Relaxed point defects in Sr2BN2F (Pnma)

Each is one defect in a periodic cell, named by the atoms that it adds and removes. Nearby atoms may have rearranged, and its site needn't be the most stable one. Unless it was free, the lattice is the bulk crystal's, which may come from another functional.

B in place of one F atom (B13F11N24Sr24, charge -4), loosely relaxed in r2SCAN:
72
Lattice="-9.8625 0 0 0 0 -10.1991 0 -11.7235 0" pbc="T T T"
Sr -6.682 -4.876 -10.102
Sr -6.738 -8.838 -9.843
Sr -6.738 -0.934 -9.848
N -1.432 -8.712 -9.566
N -1.523 -4.879 -9.629
N -1.433 -1.04 -9.569
F -5.341 -6.763 -9.26
F -5.34 -2.999 -9.26
Sr -9.578 -6.841 -8.565
Sr -9.582 -2.917 -8.569
B -2.3 -4.885 -8.521
Sr -9.326 -10.741 -8.388
B -2.157 -8.745 -8.432
B -2.157 -1.025 -8.434
B -6.644 -10.744 -7.999
N -8.061 -4.881 -7.987
N -8.02 -8.404 -7.584
N -8.027 -1.363 -7.585
N -3.152 -4.895 -7.501
N -2.981 -8.79 -7.395
N -2.981 -1.005 -7.397
B -6.914 -9.194 -7.036
B -7.178 -4.891 -6.998
B -6.919 -0.578 -7.035
Sr -4.75 -6.977 -6.825
Sr -4.749 -2.808 -6.819
Sr -4.578 -10.754 -6.558
F -0.552 -6.817 -6.153
F -0.552 -2.97 -6.155
F -0.433 -10.751 -6.05
N -6.354 -4.896 -5.935
N -6.268 -8.876 -5.715
N -6.266 -0.906 -5.721
Sr -1.79 -4.891 -5.363
Sr -1.705 -8.795 -5.258
Sr -1.706 -0.991 -5.257
Sr -8.064 -7.045 -5.244
Sr -8.064 -2.732 -5.245
Sr -7.966 -10.753 -4.953
N -3.513 -6.82 -4.459
N -3.513 -2.973 -4.46
N -3.336 -10.759 -4.288
F -9.419 -4.891 -4.2
F -9.406 -8.807 -4.059
F -9.403 -0.972 -4.06
Sr -5.299 -4.884 -3.604
Sr -5.229 -8.805 -3.471
Sr -5.228 -0.987 -3.47
B -2.703 -6.826 -3.386
B -2.704 -2.949 -3.386
B -2.599 -10.749 -3.166
N -6.76 -6.83 -2.841
N -6.763 -2.959 -2.843
N -6.688 -10.753 -2.708
N -1.809 -6.848 -2.401
N -1.811 -2.905 -2.402
N -1.799 -10.736 -2.111
B -7.631 -10.744 -1.773
B -7.62 -6.838 -1.831
Sr -0.233 -4.873 -1.772
B -7.623 -2.929 -1.833
Sr -0.224 -8.801 -1.624
Sr -0.221 -0.964 -1.629
F -4.46 -4.881 -1.162
F -4.483 -8.847 -0.953
F -4.484 -0.913 -0.951
N -8.533 -10.737 -0.777
N -8.44 -6.796 -0.756
N -8.441 -2.957 -0.756
Sr -3.176 -6.85 -0.256
Sr -3.178 -2.909 -0.264
Sr -3.171 -10.741 -0.005

B in place of one F atom (B13F11N24Sr24, charge +3, atomic moments summing to 0.3 μB), relaxed in r2SCAN:
72
Lattice="-9.8625 0 0 0 0 -10.1991 0 -11.7235 0" pbc="T T T"
Sr -6.644 -4.882 -10.015
N -1.498 -8.751 -9.532
N -1.374 -4.883 -9.528
N -1.496 -1.022 -9.533
F -5.304 -6.785 -9.169
F -5.301 -2.986 -9.17
B -7.611 -10.748 -8.88
Sr -9.612 -6.793 -8.607
Sr -9.611 -2.976 -8.607
B -2.194 -4.884 -8.45
B -2.303 -8.745 -8.443
B -2.301 -1.029 -8.444
Sr -0.325 -10.748 -8.343
N -7.739 -9.449 -8.171
N -7.738 -0.325 -8.171
N -8.043 -4.887 -7.879
N -3.065 -4.884 -7.451
N -3.081 -8.83 -7.373
N -3.08 -0.945 -7.374
B -7.146 -9.12 -6.99
B -7.145 -0.653 -6.989
B -7.159 -4.887 -6.88
Sr -4.618 -6.799 -6.767
Sr -4.618 -2.972 -6.764
Sr -4.569 -10.749 -6.716
F -0.365 -6.923 -6.186
F -0.365 -2.848 -6.186
F -0.415 -10.747 -5.961
N -6.542 -8.83 -5.855
N -6.542 -0.943 -5.854
N -6.347 -4.888 -5.804
Sr -1.675 -4.886 -5.329
Sr -1.714 -8.745 -5.195
Sr -1.713 -1.027 -5.196
Sr -8.084 -6.809 -4.888
Sr -8.083 -2.961 -4.889
Sr -8.185 -10.747 -4.648
N -3.503 -6.841 -4.426
N -3.501 -2.931 -4.427
N -3.529 -10.747 -4.344
F -9.367 -4.886 -4.104
F -9.357 -8.726 -4.012
F -9.356 -1.047 -4.013
Sr -5.168 -8.766 -3.5
Sr -5.164 -4.885 -3.468
Sr -5.166 -1.007 -3.502
B -2.674 -6.822 -3.362
B -2.672 -2.95 -3.363
B -2.625 -10.748 -3.339
N -6.699 -6.875 -2.732
N -6.7 -2.898 -2.732
N -6.86 -10.752 -2.464
N -1.654 -10.748 -2.425
N -1.756 -6.836 -2.402
N -1.753 -2.936 -2.403
B -7.62 -6.807 -1.779
B -7.62 -2.964 -1.779
Sr -0.227 -4.886 -1.705
Sr -0.249 -8.71 -1.648
Sr -0.251 -1.06 -1.648
B -7.549 -10.749 -1.347
F -4.341 -8.768 -1.156
F -4.342 -1.007 -1.158
F -4.462 -4.885 -1.066
N -8.411 -6.815 -0.686
N -8.412 -2.958 -0.686
Sr -3.142 -10.749 -0.373
Sr -3.129 -6.775 -0.269
Sr -3.13 -2.996 -0.271
N -8.112 -10.749 -0.111
Sr -6.468 -8.552 -0.04
Sr -6.469 -1.217 -0.039

B in place of one F atom (B13F11N24Sr24, charge +1, atomic moments summing to 0.3 μB), relaxed in r2SCAN:
72
Lattice="-9.8625 0 0 0 0 -10.1991 0 -11.7235 0" pbc="T T T"
Sr -6.658 -8.828 -10.175
Sr -6.667 -1.016 -10.171
Sr -6.646 -4.906 -10.015
N -1.456 -1.033 -9.557
N -1.444 -8.739 -9.533
N -1.362 -4.881 -9.521
F -5.442 -6.917 -9.189
F -5.428 -2.911 -9.2
Sr -9.819 -10.767 -8.68
Sr -9.622 -6.783 -8.615
Sr -9.558 -2.909 -8.593
B -2.259 -8.758 -8.456
B -2.216 -4.878 -8.476
B -2.249 -1.013 -8.465
N -7.91 -0.516 -7.953
N -7.757 -9.476 -7.946
N -8.041 -4.89 -7.874
B -7.185 -10.901 -7.841
N -3.131 -8.785 -7.457
N -3.136 -4.883 -7.521
N -3.099 -0.969 -7.449
B -7.036 -9.038 -6.859
B -7.175 -4.897 -6.861
B -6.914 -0.533 -6.89
Sr -4.663 -6.81 -6.772
Sr -4.683 -2.916 -6.774
Sr -4.548 -10.761 -6.667
F -0.43 -10.724 -6.165
F -0.362 -6.885 -6.194
F -0.375 -2.866 -6.193
N -6.415 -8.634 -5.768
N -6.373 -4.9 -5.778
N -6.357 -1.108 -5.773
Sr -1.702 -4.865 -5.39
Sr -1.715 -8.771 -5.319
Sr -1.71 -0.978 -5.31
Sr -8.051 -2.903 -4.913
Sr -8.126 -10.753 -4.832
Sr -8.085 -6.793 -4.834
N -3.434 -6.814 -4.473
N -3.432 -2.939 -4.478
N -3.433 -10.719 -4.396
F -9.382 -8.772 -4.083
F -9.407 -4.854 -4.099
F -9.385 -0.978 -4.085
Sr -5.127 -8.765 -3.451
Sr -5.135 -4.872 -3.465
Sr -5.14 -0.989 -3.485
B -2.652 -6.814 -3.373
B -2.654 -2.949 -3.375
B -2.632 -10.736 -3.314
N -6.665 -10.721 -2.715
N -6.679 -6.831 -2.7
N -6.688 -2.923 -2.733
N -1.771 -10.754 -2.305
N -1.814 -6.833 -2.342
N -1.818 -2.948 -2.343
B -7.634 -10.75 -1.799
B -7.599 -2.962 -1.768
Sr -0.269 -8.776 -1.682
B -7.595 -6.836 -1.739
Sr -0.262 -4.88 -1.685
Sr -0.264 -1.015 -1.689
F -4.437 -8.829 -1.021
F -4.457 -4.894 -1.024
F -4.445 -0.957 -1.023
N -8.499 -10.763 -0.77
N -8.42 -6.867 -0.671
N -8.416 -2.956 -0.693
Sr -3.161 -10.764 -0.238
Sr -3.196 -6.831 -0.207
Sr -3.194 -2.947 -0.213

B in place of one N atom (B13F12N23Sr24, charge -2), relaxed in r2SCAN:
72
Lattice="-9.8625 0 0 0 0 -10.1991 0 -11.7235 0" pbc="T T T"
Sr -6.702 -8.902 -10.068
Sr -6.703 -0.868 -10.066
Sr -6.646 -4.885 -10.05
N -1.501 -8.726 -9.512
N -1.389 -4.885 -9.538
N -1.502 -1.042 -9.511
F -5.386 -6.838 -9.203
F -5.387 -2.932 -9.202
F -5.344 -10.746 -9.086
Sr -9.561 -6.857 -8.6
Sr -9.561 -2.911 -8.601
B -2.218 -4.885 -8.476
Sr -9.691 -10.747 -8.429
B -2.297 -8.766 -8.429
B -2.298 -1.003 -8.428
N -8.042 -4.885 -7.91
N -8.085 -8.777 -7.82
N -8.084 -0.991 -7.819
N -3.134 -4.885 -7.513
N -3.15 -8.8 -7.408
N -3.151 -0.97 -7.407
B -7.173 -4.884 -6.905
B -7.192 -8.782 -6.839
Sr -4.685 -6.851 -6.784
Sr -4.686 -2.918 -6.781
B -7.191 -0.988 -6.837
Sr -4.712 -10.747 -6.698
F -0.45 -6.819 -6.191
F -0.449 -2.949 -6.19
F -0.486 -10.747 -6.008
N -6.361 -8.748 -5.774
N -6.364 -4.885 -5.825
N -6.36 -1.021 -5.772
Sr -1.733 -4.885 -5.379
Sr -1.75 -8.776 -5.305
Sr -1.751 -0.993 -5.303
Sr -8.101 -6.843 -4.919
Sr -8.099 -2.926 -4.915
Sr -8.134 -10.747 -4.743
N -3.433 -10.745 -4.475
N -3.423 -6.788 -4.468
N -3.423 -2.984 -4.469
F -9.465 -8.701 -4.117
F -9.415 -4.884 -4.123
F -9.465 -1.068 -4.116
Sr -5.15 -4.883 -3.503
B -2.665 -10.746 -3.372
Sr -5.165 -8.758 -3.414
B -2.637 -6.8 -3.37
B -2.638 -2.97 -3.369
Sr -5.163 -1.013 -3.412
N -6.71 -6.735 -2.799
N -6.706 -3.035 -2.795
B -6.701 -10.745 -2.44
N -1.819 -10.746 -2.35
N -1.786 -6.82 -2.351
N -1.789 -2.948 -2.349
B -7.581 -6.815 -1.799
B -7.58 -2.954 -1.797
Sr -0.226 -4.883 -1.69
Sr -0.199 -8.848 -1.639
Sr -0.2 -0.923 -1.637
B -7.889 -10.747 -1.49
F -4.445 -4.886 -1.063
F -4.406 -8.685 -1
F -4.407 -1.083 -0.999
N -8.393 -6.823 -0.721
N -8.393 -2.946 -0.72
N -8.728 -10.748 -0.4
Sr -3.247 -10.746 -0.261
Sr -3.152 -6.816 -0.208
Sr -3.154 -2.954 -0.207

B in place of one N atom (B13F12N23Sr24, charge -1, atomic moments summing to 0.4 μB), relaxed in r2SCAN:
72
Lattice="-9.8625 0 0 0 0 -10.1991 0 -11.7235 0" pbc="T T T"
Sr -6.666 -8.857 -10.026
Sr -6.662 -4.886 -10.034
Sr -6.67 -0.911 -10.023
N -1.491 -8.749 -9.526
N -1.392 -4.891 -9.53
N -1.494 -1.029 -9.52
F -5.395 -6.842 -9.191
F -5.398 -2.932 -9.186
F -5.363 -10.745 -9.096
Sr -9.573 -6.862 -8.587
Sr -9.573 -2.913 -8.583
B -2.22 -4.887 -8.467
Sr -9.711 -10.752 -8.439
B -2.292 -8.773 -8.443
B -2.293 -0.999 -8.437
N -8.044 -4.888 -7.891
N -8.077 -8.806 -7.845
N -8.08 -0.973 -7.828
N -3.133 -4.88 -7.501
N -3.147 -8.792 -7.426
N -3.146 -0.972 -7.417
B -7.185 -8.784 -6.861
B -7.176 -4.882 -6.885
Sr -4.672 -6.839 -6.773
Sr -4.673 -2.921 -6.768
B -7.185 -0.981 -6.847
Sr -4.68 -10.745 -6.717
F -0.444 -6.821 -6.174
F -0.443 -2.941 -6.167
F -0.484 -10.743 -6.038
N -6.361 -8.75 -5.792
N -6.369 -4.878 -5.803
N -6.358 -1.005 -5.779
Sr -1.731 -4.883 -5.364
Sr -1.748 -8.768 -5.322
Sr -1.744 -0.994 -5.315
Sr -8.129 -10.734 -4.851
Sr -8.104 -6.84 -4.911
Sr -8.103 -2.92 -4.909
N -3.43 -10.741 -4.484
N -3.438 -6.793 -4.459
N -3.437 -2.971 -4.456
F -9.445 -8.731 -4.108
F -9.403 -4.88 -4.104
F -9.431 -1.021 -4.095
Sr -5.116 -8.746 -3.46
Sr -5.161 -4.881 -3.479
B -2.664 -10.745 -3.379
B -2.646 -6.801 -3.365
B -2.647 -2.97 -3.361
Sr -5.112 -1.013 -3.448
N -6.708 -6.794 -2.786
N -6.708 -2.962 -2.784
B -6.686 -10.74 -2.469
N -1.791 -6.821 -2.35
N -1.828 -10.753 -2.349
N -1.795 -2.96 -2.344
B -7.582 -6.836 -1.786
B -7.584 -2.932 -1.785
Sr -0.259 -8.826 -1.651
Sr -0.229 -4.89 -1.673
Sr -0.274 -0.962 -1.642
B -7.883 -10.755 -1.489
F -4.423 -8.694 -1.01
F -4.462 -4.887 -1.048
F -4.415 -1.085 -1.004
N -8.394 -6.847 -0.709
N -8.398 -2.931 -0.708
N -8.724 -10.767 -0.451
Sr -3.255 -10.75 -0.254
Sr -3.161 -6.814 -0.205
Sr -3.165 -2.966 -0.196

One Sr vacancy (B12F12N24Sr23, charge -1, atomic moments summing to 0.7 μB), loosely relaxed in r2SCAN:
71
Lattice="-9.8625 0 0 0 0 -10.1991 0 -11.7235 0" pbc="T T T"
Sr -6.622 -8.801 -10.068
Sr -6.62 -0.964 -10.073
Sr -6.682 -4.878 -10.008
N -1.431 -8.786 -9.504
N -1.397 -4.874 -9.501
N -1.431 -0.963 -9.506
F -5.413 -10.747 -9.155
F -5.409 -6.816 -9.181
F -5.404 -2.948 -9.184
Sr -9.581 -6.841 -8.573
Sr -9.58 -2.918 -8.579
Sr -9.563 -10.741 -8.503
B -2.272 -8.794 -8.45
B -2.212 -4.881 -8.432
B -2.263 -0.971 -8.446
N -8 -8.775 -7.905
N -8.048 -4.878 -7.863
N -8 -0.994 -7.911
N -3.174 -8.795 -7.477
N -3.117 -4.894 -7.461
N -3.173 -0.991 -7.48
B -7.152 -8.773 -6.876
B -7.178 -4.886 -6.856
B -7.154 -0.999 -6.88
Sr -4.649 -6.84 -6.755
Sr -4.652 -2.938 -6.757
Sr -4.74 -10.751 -6.738
F -0.682 -10.754 -6.299
F -0.477 -6.826 -6.189
F -0.474 -2.95 -6.195
N -6.295 -1.109 -5.858
N -6.297 -8.663 -5.849
N -6.366 -4.882 -5.781
Sr -1.719 -8.827 -5.322
Sr -1.725 -4.896 -5.299
Sr -1.72 -0.947 -5.326
Sr -8.129 -6.897 -4.909
Sr -8.135 -2.865 -4.907
N -3.529 -10.754 -4.45
N -3.465 -6.851 -4.423
N -3.462 -2.943 -4.427
F -9.392 -4.884 -4.093
F -9.575 -8.562 -3.983
F -9.565 -1.209 -3.992
Sr -5.231 -8.835 -3.458
Sr -5.243 -0.937 -3.467
B -2.739 -10.748 -3.358
Sr -5.183 -4.884 -3.448
B -2.684 -6.83 -3.322
B -2.69 -2.944 -3.321
N -6.724 -6.841 -2.761
N -6.729 -2.938 -2.768
N -1.884 -10.732 -2.344
N -1.852 -6.779 -2.287
N -1.847 -2.969 -2.296
N -6.373 -10.746 -2.205
B -7.611 -6.829 -1.774
B -7.61 -2.933 -1.775
Sr -0.293 -8.81 -1.676
Sr -0.262 -4.878 -1.674
Sr -0.287 -0.942 -1.678
B -7.555 -10.742 -1.608
F -4.403 -8.705 -1.011
F -4.479 -4.879 -1.006
F -4.403 -1.057 -1.017
N -8.558 -10.732 -0.709
N -8.416 -6.818 -0.693
N -8.418 -2.937 -0.695
Sr -3.245 -10.738 -0.221
Sr -3.175 -6.814 -0.158
Sr -3.181 -2.948 -0.166
